Relaxed crystal structures

Ca3GeO5 (P63mc), relaxed in r2SCAN:
{"group": "P6_3mc", "cell": {"a": 7.025, "c": 5.63}, "sites": [["Ca", "6c", 0.1706, 0.3412, 0.25], ["Ge", "2b", "1/3", "2/3", 0.7173], ["O", "2a", 0, 0, 0.0002], ["O", "2b", "1/3", "2/3", 0.0241], ["O", "6c", 0.4628, 0.9256, 0.5808]]}

Sr3GeO5 (P63mc), relaxed in r2SCAN:
{"group": "P6_3mc", "cell": {"a": 7.687, "c": 5.855}, "sites": [["Sr", "6c", 0.1527, 0.3054, 0.25], ["Ge", "2b", "1/3", "2/3", 0.7821], ["O", "2a", 0, 0, -0.0046], ["O", "2b", "1/3", "2/3", 0.0859], ["O", "6c", 0.2083, 0.4166, 0.6832]]}

Ba3TiO5 (P63mc), relaxed in r2SCAN:
{"group": "P6_3mc", "cell": {"a": 8.139, "c": 6.199}, "sites": [["Ba", "6c", 0.155, 0.31, 0.25], ["Ti", "2b", "1/3", "2/3", 0.7829], ["O", "2a", 0, 0, 0], ["O", "2b", "1/3", "2/3", 0.0772], ["O", "6c", 0.2101, 0.4202, 0.6913]]}

La3CuO5 (Pm), relaxed in r2SCAN:
{"group": "Pm", "cell": {"a": 6.89, "b": 3.867, "c": 12, "beta": 100.52}, "sites": [["La", "1a", 0.701, 0, 0.103], ["La", "1b", 0.2131, 0.5, 0.0793], ["La", "1a", 0.4704, 0, 0.3435], ["La", "1b", 0.9892, 0.5, 0.3473], ["La", "1a", 0.9054, 0, 0.6401], ["La", "1b", 0.4079, 0.5, 0.613], ["Cu", "1a", 0.3254, 0, 0.8525], ["Cu", "1b", 0.7955, 0.5, 0.8747], ["O", "1a", 0.3666, 0, 0.0046], ["O", "1b", 0.8451, 0.5, 0.0289], ["O", "1a", 0.1365, 0, 0.2005], ["O", "1b", 0.5342, 0.5, 0.1883], ["O", "1a", 0.8016, 0, 0.3176], ["O", "1b", 0.3261, 0.5, 0.4047], ["O", "1a", 0.5734, 0, 0.5421], ["O", "1b", 0.0149, 0.5, 0.5393], ["O", "1a", 0.2721, 0, 0.7016], ["O", "1b", 0.7589, 0.5, 0.7239]]}

AgLa3O5 (Pm), relaxed in r2SCAN:
{"group": "Pm", "cell": {"a": 6.855, "b": 3.859, "c": 12.512, "beta": 100.2}, "sites": [["La", "1a", 0.6996, 0, 0.0987], ["La", "1b", 0.21, 0.5, 0.075], ["La", "1a", 0.4638, 0, 0.3291], ["La", "1b", 0.9822, 0.5, 0.3338], ["La", "1a", 0.8974, 0, 0.6154], ["La", "1b", 0.3994, 0.5, 0.5881], ["Ag", "1a", 0.3305, 0, 0.8377], ["Ag", "1b", 0.7791, 0.5, 0.8584], ["O", "1a", 0.3649, 0, 0.003], ["O", "1b", 0.8417, 0.5, 0.0263], ["O", "1a", 0.13, 0, 0.1906], ["O", "1b", 0.5297, 0.5, 0.1806], ["O", "1a", 0.7957, 0, 0.3045], ["O", "1b", 0.3192, 0.5, 0.388], ["O", "1a", 0.5666, 0, 0.5195], ["O", "1b", 0.0075, 0.5, 0.5179], ["O", "1a", 0.2644, 0, 0.6739], ["O", "1b", 0.749, 0.5, 0.6947]]}
